Relaxed structures from a DFT study of these cases:
- an O vacancy near the interface of amorphous Al2O3 on amorphous InGaZn4O7
- an O vacancy with 2 N in place of 2 O beside it near the interface of amorphous Al2O3 on amorphous InGaZn4O7

They can include metastable forms and reference structures, such as a clean host or a free molecule. Learned potentials proposed many of the starting structures, and made any amorphous part.

A periodic cell (Al52Ga11In11N2O152Zn44, charge +2), relaxed in r2SCAN:
272
Lattice="11 0 0 0 11 0 0 0 25.5228" pbc="T T T"
Al 3.605 1.353 0.045
Zn 3.538 4.409 0.056
Zn 0.543 1.347 0.214
O 5.526 3.96 0.169
O 8.512 7.697 0.157
Al 10.664 4.581 0.368
Zn 2.18 6.993 0.431
Zn 5.065 8.637 0.382
Ga 6.631 0.489 0.518
Zn 10.471 7.895 0.453
In 7.489 5.772 0.626
O 6.974 9.714 0.566
O 3.189 8.848 0.802
Zn 8.59 2.336 1.409
O 5.992 7.169 1.421
O 2.947 5.595 1.454
O 3.918 1.896 1.701
O 10.398 1.593 1.823
O 6.839 1.393 2.11
O 7.743 4.027 2.076
O 0.867 7.603 2.082
In 7.722 8.428 2.1
O 10.826 4.489 2.163
In 5.677 3.218 2.262
Zn 4.415 6.538 2.367
Zn 1.328 5.709 2.638
O 8.777 6.677 2.667
Zn 2.332 8.911 2.655
Zn 10.708 10.912 2.757
O 9.505 9.41 2.867
O 1.646 10.698 3.019
Ga 3.01 0.976 3.052
Zn 0.317 2.786 3.169
O 4.854 4.901 3.308
Zn 10.434 7.711 3.502
O 3.761 7.901 3.641
O 6.896 9.577 3.599
In 8.967 4.843 3.652
O 4.352 0.009 3.835
Zn 6.244 0.615 3.808
O 2.133 2.447 3.837
O 5.406 2.536 4.382
Zn 5.23 8.97 4.433
O 1.933 5.446 4.503
Ga 8.607 10.03 4.513
In 3.44 3.857 4.637
O 10.247 0.163 4.745
O 10.189 3.355 4.724
Zn 5.679 5.83 4.8
O 0.894 8.352 4.812
O 9.987 6.24 5.149
Zn 2.579 7.304 5.107
O 7.521 5.094 5.229
Zn 0.947 10.3 5.238
O 7.626 0.451 5.263
O 6.269 7.432 5.599
O 8.909 8.611 5.646
Zn 4.232 0.555 5.717
Zn 9.39 1.616 5.757
In 0.384 4.789 5.835
Ga 8.056 6.913 5.87
In 6.406 3.328 6.107
O 4.626 4.712 6.093
O 2.38 0.262 6.213
O 5.037 9.814 6.174
In 10.693 7.859 6.556
O 1.809 3.606 6.818
Zn 6.611 10.873 6.82
O 3.216 7.744 6.886
Zn 1.485 1.689 7.043
O 8.109 2.455 6.981
O 5.333 1.527 7.107
Zn 5.273 8.246 7.27
O 0.669 9.476 7.345
Zn 2.698 9.616 7.422
O 10.649 1.503 7.535
O 0.58 6.173 7.581
O 8.694 7.015 7.697
Zn 4.758 5.202 7.963
O 6.334 4.115 8.182
Zn 9.516 2.826 8.317
Zn 2.372 6.799 8.308
O 6.7 9.769 8.393
Zn 10.91 10.812 8.498
Zn 4.09 1.109 8.598
Zn 6.753 2.249 8.619
O 5.668 6.852 8.555
Ga 2.035 3.824 8.677
Zn 7.413 5.718 8.702
O 3.863 10.207 8.87
O 2.484 2.075 9.038
In 8.244 8.633 9.055
O 8.934 4.531 9.179
O 3.237 5.118 9.162
Zn 10.498 5.657 9.15
O 0.585 4.026 9.745
O 9.508 10.123 9.693
O 8.37 2.009 9.823
O 5.535 1.406 9.96
O 2.434 7.6 10.028
O 1.221 10.718 9.971
Zn 5.784 10.359 10.081
O 7.675 7.166 10.428
Zn 5.661 7.376 10.405
Ga 8.405 3.644 10.736
In 2.906 9.614 10.672
In 1.598 1.53 10.94
O 10.566 6.56 10.905
Ga 8.666 0.588 10.968
Zn 3.588 5.264 11.145
O 4.87 8.977 11.227
O 6.682 3.894 11.269
Ga 1.208 7.229 11.303
Zn 10.794 9.973 11.252
O 7.308 10.453 11.324
Ga 5.443 2.51 11.394
O 10.421 0.955 11.519
Zn 0.46 4.51 11.662
O 3.897 3.445 11.79
O 3.166 0.391 11.906
Zn 8.962 7.274 11.893
O 9.591 3.999 12.045
O 5.046 6.274 11.967
O 1.212 8.881 12.068
O 1.942 5.774 12.352
O 1.041 2.813 12.489
Zn 6.463 5.238 12.681
O 9.467 9.022 12.672
O 8.35 1.704 12.805
Zn 4.861 8.014 12.943
Ga 10.151 2.209 13.008
O 5.531 1.623 13.099
Zn 7.703 9.787 13.055
Al 4.037 0.602 13.398
O 8.014 6.393 13.472
Zn 4.042 3.372 13.678
Zn 0.058 8.793 13.719
Zn 8.911 4.745 13.804
O 3.173 7.786 13.865
Al 2.058 6.467 14.026
Ga 7.132 1.993 14.131
O 6.428 8.512 14.064
O 6.971 3.968 14.185
O 10.903 1.089 14.329
Zn 1.508 2.104 14.261
O 0.358 6.969 14.314
O 4.261 10.118 14.371
O 3.279 1.716 14.482
O 10.248 3.649 14.463
O 7.151 10.861 14.653
Al 7.465 7.33 14.945
O 1.303 9.773 14.882
Al 2.913 9.096 15.006
Al 5.791 9.863 15.28
N 4.399 4.163 15.39
Al 0.209 10.962 15.584
Al 6.301 4.569 15.775
N 2.207 5.971 15.828
O 7.899 1.873 15.905
O 6.371 6.347 15.931
O 5.242 3.024 15.983
O 9.62 10.236 15.954
Al 8.131 0.164 16.107
Al 10.713 3.765 16.1
Al 0.448 6.68 16.063
O 8.816 7.613 16.054
O 1.442 3.154 16.155
Al 2.773 4.321 16.287
O 5.338 0.115 16.629
O 3.16 8.465 16.636
O 6.373 8.879 16.649
O 10.365 5.435 16.676
O 7.683 4.289 16.887
O 0.325 8.178 17.044
Al 9.648 8.81 17.015
O 0.779 0.553 17.056
Al 4.953 1.723 17.193
O 9.943 2.896 17.335
Al 3.32 6.534 17.4
Al 1.575 1.95 17.554
Al 8.063 2.631 17.553
Al 8.793 5.463 17.599
Al 6.325 7.387 17.659
O 7.711 10.925 17.814
O 3.304 1.573 17.87
O 3.108 4.672 17.946
Al 1.865 8.726 17.87
Al 6.067 10.18 18.024
O 6.254 2.431 18.221
O 4.922 6.459 18.242
O 7.713 6.584 18.449
O 2.302 7.208 18.624
O 9.501 9.422 18.677
O 2.205 10.116 18.842
O 1.146 2.932 18.937
O 5.803 8.734 19.013
O 8.802 1.905 19.108
Al 10.233 3.078 19.161
O 9.209 4.617 19.151
Al 8.935 0.135 19.268
O 5.11 0.189 19.328
Al 3.342 0.411 19.28
Al 2.529 4.169 19.562
Al 5.778 3.106 19.759
O 6.435 4.729 20.022
Al 5.147 5.946 19.974
O 3.964 3.061 20.102
O 1.105 5.286 20.063
O 0.714 8.436 20.144
Al 9.987 8.536 20.094
Al 8.121 5.642 20.154
O 10.67 0.263 20.277
Al 1.961 6.967 20.352
O 9.218 7.057 20.426
Al 1.177 10.172 20.454
O 3.545 5.562 20.578
Al 4.976 8.639 20.575
O 7.75 10.771 20.576
O 2.449 0.449 20.815
Al 6.118 0.348 20.919
O 10.545 3.02 20.965
O 3.252 8.332 20.971
O 5.812 7.143 21.122
O 5.938 2.082 21.178
Al 0.554 4.376 21.446
Al 10.737 1.42 21.707
O 9.541 9.201 21.677
O 5.264 9.977 21.652
Al 4.269 2.615 21.863
O 2.186 3.768 22.014
O 8.381 5.545 22.012
O 1.807 6.623 22.14
Al 9.006 7.295 22.187
Al 8.394 10.463 22.257
O 0.941 10.085 22.377
O 9.218 1.115 22.541
Al 3.274 5.331 22.501
Al 2.345 0.327 22.617
O 3.972 1.135 22.78
O 4.703 4.089 22.791
Al 2.946 8.066 22.762
O 6.814 0.312 22.98
O 1.066 1.631 22.956
O 10.773 4.802 22.983
Al 5.952 7.217 23.044
O 7.597 7.965 22.955
O 4.195 6.825 23.118
Al 8.94 4.578 23.349
O 10.42 7.478 23.267
O 7.533 3.378 23.386
Al 10.601 9.301 23.392
Al 5.048 10.546 23.401
O 3.243 9.835 23.495
Al 7.875 1.658 23.553
Al 0.807 6.349 23.681
Al 1.646 3.273 23.785
O 8.941 9.927 23.923
Al 6.022 4.223 23.977
O 2.267 5.085 24.078
O 6.534 5.883 24.149
O 5.727 8.848 24.088
O 1.929 7.849 24.24
Al 7.666 8.863 24.552
O 3.051 2.75 24.737
Al 2.103 9.564 25.028
O 5.03 0.403 25.096
O 0.414 3.178 25.132
O 9.051 4.708 25.137
O 0.28 9.517 25.101
O 7.988 1.478 25.278
O 0.312 6.146 25.436
O 2.155 0.331 25.477

A periodic cell (Al52Ga11In11N2O152Zn44, charge +2), relaxed in r2SCAN:
272
Lattice="11 0 0 0 11 0 0 0 25.5228" pbc="T T T"
Al 3.617 1.386 0.05
Zn 3.579 4.402 0.056
O 5.52 3.861 0.159
O 8.594 7.794 0.197
Zn 0.57 1.347 0.297
Al 10.748 4.595 0.424
Zn 2.252 7.023 0.421
Zn 5.095 8.675 0.41
Ga 6.626 0.526 0.52
Zn 10.54 7.924 0.5
O 6.992 9.755 0.596
In 7.591 5.836 0.691
O 3.208 8.879 0.793
O 3.001 5.615 1.436
O 6.026 7.219 1.43
Zn 8.619 2.307 1.452
O 3.937 1.891 1.711
O 10.416 1.563 1.883
O 6.864 1.371 2.131
O 7.766 3.991 2.079
O 0.894 7.606 2.104
In 7.758 8.46 2.14
O 10.896 4.489 2.202
In 5.71 3.201 2.273
Zn 4.481 6.527 2.379
Zn 1.401 5.712 2.635
O 8.714 6.599 2.575
Zn 2.376 8.918 2.659
Zn 10.728 10.893 2.851
O 9.549 9.355 2.976
O 1.673 10.687 3.033
Ga 3.049 0.95 3.061
Zn 0.347 2.771 3.21
O 4.883 4.883 3.316
Zn 10.492 7.672 3.549
O 3.796 7.898 3.623
In 8.963 4.813 3.657
O 6.949 9.57 3.668
O 2.167 2.418 3.848
O 4.403 10.974 3.82
Zn 6.311 0.605 3.851
O 5.473 2.509 4.381
O 1.975 5.428 4.491
Zn 5.264 8.939 4.455
In 3.471 3.822 4.646
Ga 8.648 9.988 4.628
O 10.198 3.339 4.736
O 10.287 0.135 4.832
Zn 5.738 5.754 4.835
O 0.932 8.341 4.861
O 9.988 6.272 5.063
Zn 2.619 7.278 5.082
O 7.566 5.016 5.271
Zn 0.997 10.273 5.306
O 7.663 0.418 5.353
O 6.348 7.38 5.579
Zn 4.295 0.518 5.692
In 0.392 4.784 5.785
O 8.928 8.601 5.811
Zn 9.431 1.567 5.894
Ga 8.118 6.838 5.927
O 4.658 4.643 6.098
O 2.449 0.237 6.215
In 6.458 3.236 6.161
O 5.039 9.745 6.218
In 10.755 7.871 6.615
O 1.797 3.56 6.771
O 3.276 7.691 6.838
Zn 6.642 10.772 6.898
O 5.4 1.449 7.046
Zn 1.505 1.641 7.021
O 8.188 2.443 7.108
Zn 5.364 8.13 7.251
O 0.781 9.459 7.425
Zn 2.851 9.566 7.393
O 0.591 6.102 7.502
O 10.705 1.465 7.619
O 8.752 6.826 7.735
Zn 4.718 5.09 7.975
O 6.299 4.029 8.204
Zn 2.394 6.731 8.216
O 6.772 9.571 8.409
Zn 4.172 1.157 8.522
Zn 9.638 2.814 8.497
O 5.604 6.734 8.539
Ga 1.951 3.801 8.622
Zn 0.031 10.781 8.618
Zn 6.932 2.281 8.744
Zn 7.358 5.575 8.854
O 3.871 10.261 8.921
O 2.563 2.099 8.994
Zn 10.34 5.619 9.034
O 3.173 5.054 9.15
In 8.354 8.428 9.129
O 8.866 4.413 9.377
O 0.499 3.99 9.699
O 9.521 10.043 9.666
O 5.576 1.418 9.893
O 2.452 7.598 9.878
O 8.524 1.967 9.987
Zn 5.705 10.253 9.976
O 1.183 10.864 10.188
O 7.537 7.006 10.412
O 10.405 7.039 10.352
Zn 5.551 7.259 10.383
In 2.874 9.569 10.678
Ga 8.653 0.322 10.783
In 2.008 1.599 10.976
Ga 1.073 7.273 11.012
Ga 8.454 3.536 11.086
Zn 3.442 5.166 11.125
O 4.837 8.859 11.232
O 6.632 3.814 11.321
O 7.085 10.617 11.312
Ga 5.422 2.416 11.386
Zn 10.836 9.801 11.469
Zn 0.369 4.312 11.665
O 3.766 3.269 11.759
Zn 8.95 6.818 11.803
O 3.394 0.324 11.905
O 10.009 0.422 11.992
O 9.524 4.748 12.04
O 4.887 6.128 11.967
O 1.348 8.781 12.007
O 1.663 5.797 12.139
O 0.894 2.571 12.425
O 9.162 8.757 12.403
Zn 6.374 5.16 12.699
O 8.469 2.306 12.804
Zn 7.424 9.539 12.792
Zn 4.688 7.87 12.914
O 5.593 1.611 13.144
Ga 10.236 1.771 13.223
O 7.818 6.242 13.434
Al 4.123 0.529 13.456
Zn 4.075 3.323 13.686
Al 1.679 6.585 13.775
Zn 8.908 4.572 13.971
O 3.077 7.62 13.957
O 6.278 8.465 14.03
Ga 7.201 2.042 14.102
O 0.238 7.546 14.13
Zn 9.905 8.934 14.118
Zn 1.545 2.095 14.334
O 0.257 0.649 14.375
O 10.368 3.28 14.433
O 6.904 3.931 14.352
O 4.244 10.032 14.439
O 3.352 1.675 14.488
O 7.248 10.831 14.582
Al 7.368 7.256 14.791
Al 3.019 8.903 15.142
Al 5.862 9.865 15.244
N 4.322 4.345 15.295
N 1.357 5.546 15.317
O 8.831 7.95 15.454
Al 10.941 6.773 15.66
Al 0.041 4.132 15.787
O 9.7 5.527 15.778
O 8.039 1.861 15.856
Al 6.252 4.61 15.884
O 1.633 9.659 15.939
Al 0.332 10.877 15.929
O 6.401 6.386 16.003
O 9.704 10.136 16.007
Al 8.235 0.121 16.05
O 1.641 3.102 16.127
Al 2.661 4.567 16.118
O 4.99 3.31 16.258
O 5.364 0.152 16.575
O 3.399 8.024 16.638
O 6.508 8.965 16.653
Al 4.806 1.724 17.117
O 7.552 4.217 17.098
O 0.07 7.846 17.08
Al 9.35 8.475 17.121
O 0.391 0.899 17.282
O 10.353 3.895 17.375
Al 7.826 2.486 17.529
Al 8.989 5.223 17.488
Al 1.582 2.06 17.578
Al 6.555 7.434 17.632
Al 1.743 8.638 17.565
O 7.731 0.092 17.773
O 3.227 1.427 17.849
O 3.068 4.968 17.784
Al 3.612 6.678 17.781
O 8.324 6.995 17.797
Al 6.126 10.234 18.01
O 6.142 2.328 18.222
O 5.238 6.442 18.431
O 9.062 2.024 18.745
O 2.306 7.335 18.68
O 9.434 9.449 18.658
O 2.026 9.986 18.713
O 1.302 3.07 18.963
O 5.992 8.748 19.025
Al 10.373 3.305 19.067
Al 3.249 0.199 19.172
Al 9.044 0.229 19.174
O 5.037 0.074 19.303
O 9.204 4.727 19.263
Al 2.578 4.331 19.461
Al 5.754 3.155 19.72
O 3.988 3.232 19.985
O 6.554 4.732 20.119
O 1.14 5.351 20.091
Al 9.815 8.494 20.063
Al 5.277 5.962 20.168
O 0.551 8.37 20.245
O 10.629 0.289 20.257
Al 1.901 7.075 20.377
O 8.833 7.128 20.448
Al 1.07 10.116 20.391
Al 8.221 5.463 20.454
O 7.79 10.996 20.501
O 3.605 5.646 20.553
Al 5.061 8.676 20.575
O 2.4 0.346 20.711
Al 6.099 0.406 20.864
O 10.598 3.06 20.886
O 3.299 8.393 20.968
O 5.867 2.125 21.115
O 5.872 7.205 21.241
Al 0.673 4.337 21.44
O 9.433 9.207 21.65
Al 10.752 1.464 21.657
O 5.349 10.007 21.652
Al 4.168 2.72 21.805
O 2.323 3.759 22.008
O 8.555 5.537 22.187
O 1.863 6.653 22.15
Al 8.981 7.356 22.246
Al 8.409 10.574 22.201
O 0.895 10.117 22.346
Al 2.336 0.337 22.523
O 9.249 1.204 22.531
Al 3.324 5.381 22.525
O 3.943 1.175 22.664
O 4.771 4.15 22.759
Al 2.987 8.118 22.762
O 1.089 1.679 22.879
O 6.84 0.386 22.959
O 10.918 4.7 23.019
O 7.619 7.93 23.111
O 4.214 6.87 23.159
Al 5.96 7.268 23.17
O 10.465 7.503 23.227
O 7.599 3.409 23.429
Al 10.608 9.335 23.397
Al 5.063 10.608 23.376
Al 9.086 4.511 23.466
O 3.238 9.893 23.465
Al 7.909 1.685 23.584
Al 0.863 6.386 23.69
Al 1.645 3.299 23.793
O 8.957 10 23.885
Al 6.057 4.232 24.01
O 2.312 5.107 24.078
O 5.722 8.926 24.105
O 1.958 7.89 24.237
O 6.513 5.898 24.258
Al 7.72 8.94 24.598
O 3.063 2.758 24.71
Al 2.121 9.606 25.023
O 5.047 0.469 25.055
O 0.298 9.545 25.095
O 0.452 3.17 25.178
O 9.132 4.719 25.214
O 8.022 1.481 25.3
O 0.364 6.165 25.438
O 2.174 0.354 25.51

A periodic cell (Al52Ga11In11N2O152Zn44, charge +2), relaxed in r2SCAN:
272
Lattice="11 0 0 0 11 0 0 0 25.5228" pbc="T T T"
Al 3.615 1.365 0.034
Zn 3.554 4.416 0.049
Zn 0.549 1.348 0.213
O 5.524 3.944 0.166
O 8.538 7.737 0.156
Al 10.668 4.588 0.359
Zn 2.207 6.992 0.41
Zn 10.49 7.906 0.44
Zn 5.075 8.646 0.366
Ga 6.638 0.494 0.506
O 6.983 9.722 0.571
In 7.531 5.801 0.651
O 3.196 8.854 0.796
Zn 8.613 2.304 1.413
O 2.962 5.601 1.447
O 5.996 7.189 1.411
O 3.934 1.879 1.699
O 10.413 1.554 1.838
O 6.861 1.362 2.114
O 7.755 3.982 2.061
O 0.868 7.596 2.087
In 7.73 8.436 2.107
In 5.697 3.189 2.25
O 10.832 4.472 2.155
Zn 4.442 6.525 2.36
Zn 1.34 5.694 2.609
O 8.717 6.611 2.584
Zn 2.345 8.893 2.645
Zn 10.699 10.885 2.8
Ga 3.028 0.948 3.041
O 9.516 9.354 2.952
O 1.652 10.676 3.038
Zn 0.327 2.771 3.17
O 4.874 4.875 3.289
Zn 10.46 7.662 3.507
In 8.96 4.808 3.625
O 3.768 7.882 3.632
O 6.919 9.541 3.646
Zn 6.287 0.577 3.808
O 2.147 2.421 3.825
O 4.378 10.966 3.809
O 5.421 2.492 4.375
Zn 5.223 8.955 4.431
O 1.934 5.424 4.476
In 3.451 3.841 4.607
Ga 8.623 9.973 4.6
O 10.194 3.342 4.724
O 10.264 0.128 4.797
Zn 5.725 5.773 4.785
O 0.913 8.344 4.829
O 9.963 6.275 5.074
Zn 2.59 7.267 5.089
O 7.545 5.011 5.231
Zn 1.01 10.294 5.222
O 7.628 0.405 5.309
O 6.327 7.382 5.571
Zn 4.276 0.569 5.67
Zn 9.404 1.571 5.818
In 0.369 4.8 5.802
O 8.893 8.612 5.825
Ga 8.102 6.828 5.898
In 6.426 3.257 6.119
O 4.647 4.665 6.064
O 2.423 0.277 6.185
O 4.98 9.761 6.204
In 10.742 7.89 6.581
O 1.769 3.601 6.808
O 3.251 7.674 6.86
Zn 6.6 10.802 6.857
Zn 1.491 1.684 7.005
O 8.128 2.399 7.047
O 5.362 1.475 7.074
Zn 5.306 8.134 7.212
Zn 2.853 9.593 7.341
O 0.802 9.447 7.397
O 0.573 6.151 7.517
O 10.677 1.476 7.585
O 8.699 6.803 7.715
Zn 4.763 5.171 7.922
O 6.313 4.051 8.175
Zn 2.356 6.774 8.28
Zn 9.542 2.785 8.396
O 6.706 9.694 8.422
O 5.678 6.796 8.536
Zn 0.025 10.783 8.524
Zn 4.138 1.128 8.554
Zn 6.834 2.259 8.691
Ga 2.001 3.847 8.653
Zn 7.403 5.553 8.838
O 3.809 10.247 8.922
O 2.521 2.099 8.981
In 8.183 8.404 9.012
O 3.258 5.09 9.117
Zn 10.404 5.642 9.109
O 8.935 4.38 9.31
O 9.47 9.963 9.51
O 0.644 4.167 9.807
O 5.56 1.402 9.942
O 8.456 1.94 9.943
O 2.492 7.512 10.019
Zn 5.656 10.263 10.057
O 1.123 10.805 10.148
O 7.586 7.002 10.44
Zn 5.581 7.27 10.4
O 10.505 7.009 10.485
Ga 8.547 0.238 10.602
In 2.833 9.544 10.684
In 1.934 1.577 10.935
Ga 8.425 3.549 11.012
Zn 3.525 5.232 11.101
Zn 10.698 9.61 11.139
Ga 1.165 7.132 11.199
O 4.795 8.86 11.206
O 6.623 3.88 11.272
O 7.143 10.405 11.333
Ga 5.393 2.501 11.376
O 3.727 3.33 11.697
O 3.341 0.327 11.835
Zn 0.346 4.4 11.755
O 9.873 0.21 11.863
Zn 8.973 6.881 11.88
O 9.455 4.778 11.957
O 4.967 6.18 12.004
O 1.223 8.765 12.039
O 0.631 2.519 12.249
O 1.826 5.716 12.349
Zn 6.485 5.259 12.71
O 9.394 8.669 12.666
O 8.443 2.378 12.826
Ga 10.088 1.609 12.93
Zn 4.865 7.967 12.942
Zn 7.76 9.645 12.978
O 5.485 1.718 13.154
Al 3.973 0.665 13.419
Zn 4.001 3.401 13.636
O 7.939 6.328 13.628
Zn 0.016 8.781 13.673
Zn 8.952 4.603 13.879
O 3.169 7.804 13.858
Al 2.035 6.488 14.017
Ga 7.118 2.094 14.148
O 6.405 8.539 14.082
O 2.967 1.83 14.209
Zn 1.214 2.51 14.241
O 6.937 4.009 14.237
O 0.382 7.029 14.378
O 4.237 10.211 14.411
O 10.774 1.207 14.54
O 10.665 3.979 14.45
O 7.219 10.928 14.565
O 1.29 9.829 14.786
Al 7.41 7.33 15.01
Al 2.897 9.132 14.979
Al 5.825 9.935 15.237
N 4.402 4.148 15.367
Al 0.225 10.945 15.619
Al 6.269 4.622 15.796
N 2.252 5.988 15.832
O 7.929 1.927 15.893
O 5.23 2.998 15.947
O 9.612 10.195 15.93
O 6.261 6.402 16.002
Al 8.163 0.212 16.074
Al 0.519 6.733 16.107
O 1.494 3.184 16.238
Al 10.81 3.92 16.162
O 8.748 7.505 16.232
Al 2.818 4.343 16.316
O 5.407 0.191 16.598
O 3.134 8.523 16.62
O 6.402 8.943 16.629
O 7.724 4.391 16.835
O 10.441 5.539 16.8
O 0.334 8.258 17.038
Al 9.629 8.808 17.039
O 0.804 0.521 17.096
Al 4.994 1.763 17.24
O 9.983 2.962 17.294
Al 3.327 6.576 17.406
Al 8.117 2.738 17.526
Al 1.582 1.947 17.572
Al 8.776 5.643 17.554
Al 6.295 7.459 17.687
O 7.755 10.971 17.79
O 3.323 1.594 17.869
Al 1.87 8.784 17.878
O 3.16 4.71 17.968
Al 6.109 10.244 17.998
O 6.294 2.533 18.214
O 4.894 6.551 18.3
O 7.646 6.632 18.519
O 2.276 7.241 18.608
O 9.505 9.451 18.688
O 1.163 2.952 18.95
O 2.257 10.144 18.873
O 5.803 8.819 19.003
O 8.845 1.953 19.067
Al 10.246 3.156 19.139
O 9.182 4.669 19.098
Al 8.965 0.184 19.249
O 5.156 0.284 19.292
Al 3.374 0.459 19.296
Al 2.546 4.191 19.57
Al 5.796 3.15 19.771
Al 5.152 5.987 19.997
O 3.977 3.075 20.109
O 6.429 4.767 20.055
O 1.116 5.313 20.054
Al 8.121 5.677 20.139
O 0.729 8.478 20.145
Al 10.002 8.569 20.1
O 10.692 0.297 20.278
Al 1.965 6.995 20.344
O 9.257 7.076 20.426
Al 1.201 10.207 20.463
O 3.553 5.583 20.593
Al 4.98 8.679 20.565
O 7.779 10.822 20.562
O 2.471 0.489 20.827
Al 6.148 0.392 20.904
O 10.538 3.073 20.952
O 3.262 8.351 20.967
O 5.819 7.197 21.129
O 5.958 2.119 21.188
Al 0.562 4.414 21.444
O 5.26 10.035 21.62
Al 10.741 1.472 21.689
O 9.551 9.229 21.68
Al 4.286 2.638 21.872
O 2.187 3.796 22.015
O 8.386 5.572 22.006
O 1.81 6.647 22.136
Al 9.02 7.316 22.183
Al 8.414 10.504 22.248
O 0.96 10.105 22.382
O 9.23 1.156 22.534
Al 3.28 5.352 22.505
Al 2.352 0.357 22.625
O 3.98 1.165 22.797
O 4.708 4.111 22.804
Al 2.954 8.087 22.756
O 1.067 1.659 22.945
O 6.828 0.337 22.966
O 10.779 4.83 22.984
O 7.614 7.979 22.963
O 4.202 6.846 23.122
Al 5.963 7.24 23.05
Al 8.942 4.607 23.343
O 10.429 7.504 23.271
O 7.54 3.405 23.389
Al 10.611 9.328 23.391
Al 5.057 10.573 23.385
Al 7.883 1.687 23.548
O 3.256 9.854 23.489
Al 0.811 6.37 23.678
Al 1.643 3.292 23.782
O 8.952 9.963 23.918
Al 6.032 4.248 23.989
O 2.273 5.105 24.081
O 5.74 8.88 24.073
O 6.539 5.909 24.169
O 1.936 7.868 24.236
Al 7.686 8.888 24.548
O 3.038 2.762 24.745
Al 2.114 9.576 25.022
O 5.042 0.418 25.086
O 0.406 3.179 25.128
O 9.06 4.736 25.13
O 0.29 9.537 25.103
O 7.994 1.488 25.271
O 0.326 6.154 25.437
O 2.167 0.341 25.471
